Relaxed structures from a DFT study of the gas-phase protolysis Rh(cod)Cp + HI → Rh(cod)I + CpH; cod: 1,5-cyclooctadiene

They can include metastable forms and fragments. Learned potentials proposed many of the starting structures.

The products' complex (13 C, 18 H, 1 I and 1 Rh atoms, singlet), relaxed in ωB97X-D3(BJ):
33
pbc="F F F"
Rh 0.671 0.199 0.229
C -0.249 -1.559 -0.772
H 0.445 -2.39 -0.607
C 0.11 -0.658 -1.764
H 1.068 -0.833 -2.255
C -0.862 0.24 -2.516
H -1.801 -0.317 -2.671
H -0.447 0.417 -3.519
C -1.14 1.604 -1.854
H -2.174 1.931 -2.074
H -0.469 2.355 -2.289
C -0.928 1.619 -0.356
H -0.604 2.576 0.063
C -1.484 0.684 0.508
H -1.578 0.975 1.558
C -2.39 -0.448 0.044
H -2.916 -0.136 -0.87
H -3.175 -0.612 0.799
C -1.633 -1.76 -0.191
H -2.217 -2.44 -0.841
H -1.519 -2.285 0.771
C 2.92 0.506 1.712
H 3.515 0.285 2.621
C 1.518 1.009 2.039
H 1.302 2.013 2.408
C 0.716 -0.13 2.352
H -0.202 -0.156 2.939
C 1.311 -1.25 1.693
H 0.917 -2.266 1.69
C 2.456 -0.76 1
H 3.106 -1.39 0.39
I 2.248 1.794 -1.305
H 3.486 1.185 1.067
